Relaxed crystal structures

Mn2CoSn (F-43m), relaxed in r2SCAN:
{"group": "F-43m", "cell": {"a": 6.17}, "sites": [["Sn", "4a", 0, 0, 0], ["Mn", "4b", 0.5, 0.5, 0.5], ["Mn", "4c", 0.25, 0.25, 0.25], ["Co", "4d", 0.75, 0.75, 0.75]]}

MnCoSn (Cmcm), relaxed in r2SCAN:
{"group": "Cmcm", "cell": {"a": 4.105, "b": 8.309, "c": 5.416}, "sites": [["Mn", "4a", 0, 0, 0], ["Co", "4c", 0, 0.3965, 0.25], ["Sn", "4c", 0, 0.6979, 0.25]]}

Mn3Sn2Ge (P6/mmm), relaxed in r2SCAN:
{"group": "P6/mmm", "cell": {"a": 5.199, "c": 4.619}, "sites": [["Ge", "1a", 0, 0, 0], ["Mn", "3f", 0.5, 0, 0], ["Sn", "2d", "1/3", "2/3", 0.5]]}

Mn2FeSn2 (C2/m), relaxed in r2SCAN:
{"group": "C2/m", "cell": {"a": 9.454, "b": 5.612, "c": 7.486, "beta": 114.09}, "sites": [["Fe", "4i", 0.6104, 0, 0.3394], ["Mn", "8j", 0.3582, 0.2458, 0.3336], ["Sn", "4i", 0.1045, 0, 0.3194], ["Sn", "4i", 0.3341, 0, 0.9948]]}

Mn2TiSn (Fm-3m), relaxed in r2SCAN:
{"group": "Fm-3m", "cell": {"a": 6.38}, "sites": [["Sn", "4a", 0, 0, 0], ["Ti", "4b", 0.5, 0.5, 0.5], ["Mn", "8c", 0.25, 0.25, 0.25]]}

Mn2TaSn (Fm-3m), relaxed in r2SCAN:
{"group": "Fm-3m", "cell": {"a": 6.381}, "sites": [["Sn", "4a", 0, 0, 0], ["Ta", "4b", 0.5, 0.5, 0.5], ["Mn", "8c", 0.25, 0.25, 0.25]]}

Mn2VSn (Fm-3m), relaxed in r2SCAN:
{"group": "Fm-3m", "cell": {"a": 6.35}, "sites": [["Sn", "4a", 0, 0, 0], ["V", "4b", 0.5, 0.5, 0.5], ["Mn", "8c", 0.25, 0.25, 0.25]]}

Ta3Mn5Sn2 (R-3m), relaxed in r2SCAN:
{"group": "R-3m", "cell": {"a": 4.472, "c": 27.599}, "sites": [["Mn", "3a", 0, 0, 0], ["Sn", "6c", 0, 0, 0.0996], ["Mn", "6c", 0, 0, 0.1986], ["Ta", "6c", 0, 0, 0.2984], ["Mn", "6c", 0, 0, 0.3944], ["Ta", "3b", 0, 0, 0.5]]}

Mn2FeSn3 (Cmmm), relaxed in PBE:
{"group": "Cmmm", "cell": {"a": 5.363, "b": 9.207, "c": 4.483}, "sites": [["Sn", "2a", 0, 0, 0], ["Fe", "2b", 0.5, 0, 0], ["Mn", "4e", 0.25, 0.25, 0], ["Sn", "4j", 0, 0.3335, 0.5]]}
